Relaxed crystal structures

SmFe2Ge2 (I4/mmm), relaxed in r2SCAN:
{"group": "I4/mmm", "cell": {"a": 3.968, "c": 10.902}, "sites": [["Sm", "2a", 0, 0, 0], ["Fe", "4d", 0, 0.5, 0.25], ["Ge", "4e", 0, 0, 0.3838]]}

Sm2Cr2Fe15 (R-3m), relaxed in r2SCAN:
{"group": "R-3m", "cell": {"a": 8.602, "c": 12.393}, "sites": [["Sm", "6c", 0, 0, 0.3393], ["Cr", "6c", 0, 0, 0.0789], ["Fe", "9d", 0.5, 0, 0.5], ["Fe", "18f", 0.3008, 0, 0], ["Fe", "18h", 0.1659, 0.8341, 0.1738]]}

Dy2Cr2Fe12Al3 (R-3m), relaxed in r2SCAN:
{"group": "R-3m", "cell": {"a": 8.558, "c": 12.527}, "sites": [["Dy", "6c", 0, 0, 0.3441], ["Cr", "6c", 0, 0, 0.073], ["Fe", "18f", 0.3099, 0, 0], ["Fe", "18h", 0.1645, 0.8355, 0.494], ["Al", "9d", 0.5, 0, 0.5]]}
